Relaxed crystal structures

WSe2 (P63/mmc), relaxed in r2SCAN+rVV10:
{"group": "P6_3/mmc", "cell": {"a": 3.3, "c": 13.15}, "sites": [["W", "2c", "1/3", "2/3", 0.25], ["Se", "4f", "1/3", "2/3", 0.6233]]}

WO3 (P4/nmm), relaxed in r2SCAN+rVV10:
{"group": "P4/nmm", "origin": 2, "cell": {"a": 5.295, "c": 3.948}, "sites": [["W", "2c", 0.25, 0.25, 0.4304], ["O", "2c", 0.25, 0.25, 0.9893], ["O", "4e", 0, 0, 0.5]]}

WIrGa (F-43m), relaxed in r2SCAN+rVV10:
{"group": "F-43m", "cell": {"a": 5.888}, "sites": [["W", "4a", 0, 0, 0], ["Ga", "4b", 0.5, 0.5, 0.5], ["Ir", "4c", 0.25, 0.25, 0.25]]}

WCI2 (Imm2), relaxed in r2SCAN+rVV10:
{"group": "Imm2", "cell": {"a": 13.926, "b": 3.715, "c": 4.043}, "sites": [["W", "2a", 0, 0, 0], ["C", "2a", 0, 0, 0.4418], ["I", "4c", 0.6456, 0, 0.4191]]}

WSe2 (P-6m2), relaxed in r2SCAN+rVV10:
{"group": "P-6m2", "cell": {"a": 3.297, "c": 7.185}, "sites": [["W", "1a", 0, 0, 0], ["Se", "2h", "1/3", "2/3", 0.2319]]}

WS2 (P63/mmc), relaxed in r2SCAN+rVV10:
{"group": "P6_3/mmc", "cell": {"a": 3.17, "c": 12.492}, "sites": [["W", "2c", "1/3", "2/3", 0.25], ["S", "4f", "1/3", "2/3", 0.6249]]}
